Relaxed surfaces of TaON (P21/c)

Miller indices refer to the conventional cell with roughly a = 5.0 Å, b = 5.0 Å, c = 5.2 Å, beta = 99.6°. A slab's termination, or an adsorbate's site, needn't be the most stable one. Unless it was free, the lattice is the bulk crystal's, which may come from another functional.

A (112) slab (24 N, 24 O and 24 Ta atoms), relaxed in r2SCAN+rVV10:
72
Lattice="7.0607 0 0 0.5063 9.2151 0 0 0 27.2466" pbc="T T F"
N 2.868 0.086 7.178
O 6.549 0.472 7.471
O 4.419 2.45 7.729
Ta 4.507 0.585 8.011
Ta 1.281 0.745 8.148
N 1.513 2.81 8.149
Ta 3.317 3.014 9.27
N 6.938 5.728 9.268
Ta 0.257 3.666 9.45
N 3.116 1.094 9.49
O 3.686 6.567 9.531
O 1.553 8.374 9.458
N 5.673 8.812 9.824
O 0.261 1.584 9.876
O 5.274 3.528 9.863
N 2.046 4.438 10.063
Ta 1.66 6.489 10.091
Ta 5.467 6.815 10.172
Ta 6.968 0.102 11.132
Ta 3.785 0.521 11.296
N 3.375 2.733 11.391
N 7.259 7.276 11.365
O 7.194 3.673 11.502
O 5.134 5.475 11.638
O 1.805 0.36 11.798
O 4.47 7.85 11.843
N 5.548 1.358 11.899
Ta 5.157 3.515 11.995
N 2.298 6.088 11.984
Ta 2.023 4.029 12.154
Ta 4.033 6.421 13.234
Ta 0.837 6.901 13.287
N 7.466 8.999 13.268
O 3.658 0.752 13.427
N 3.738 4.381 13.375
O 1.582 2.522 13.491
O 0.937 4.943 13.756
O 5.921 6.713 13.82
N 5.842 3.084 13.872
Ta 1.683 0.564 13.96
Ta 5.547 1.044 14.012
N 2.62 7.681 13.978
Ta 0.497 3.436 15.092
N 0.221 1.377 15.262
Ta 4.423 3.95 15.251
N 4.032 6.107 15.347
O 0.714 7.105 15.449
O 5.616 8.83 15.403
O 4.446 1.99 15.608
O 2.386 3.792 15.745
N 2.321 0.189 15.881
N 6.205 4.732 15.855
Ta 5.795 6.944 15.95
Ta 2.612 7.363 16.115
Ta 4.113 0.65 17.074
Ta 0.859 0.976 17.155
N 0.473 3.027 17.184
O 4.306 3.937 17.384
O 2.258 5.88 17.37
N 4.413 7.868 17.422
O 5.894 0.898 17.716
Ta 2.262 3.799 17.797
N 6.464 6.371 17.757
O 1.472 8.306 17.788
N 2.642 1.736 17.978
Ta 6.263 4.451 17.977
N 1.006 4.655 19.098
Ta 1.238 6.72 19.098
Ta 5.072 6.88 19.236
O 5.161 5.015 19.518
O 3.03 6.993 19.775
N 6.712 7.379 20.069
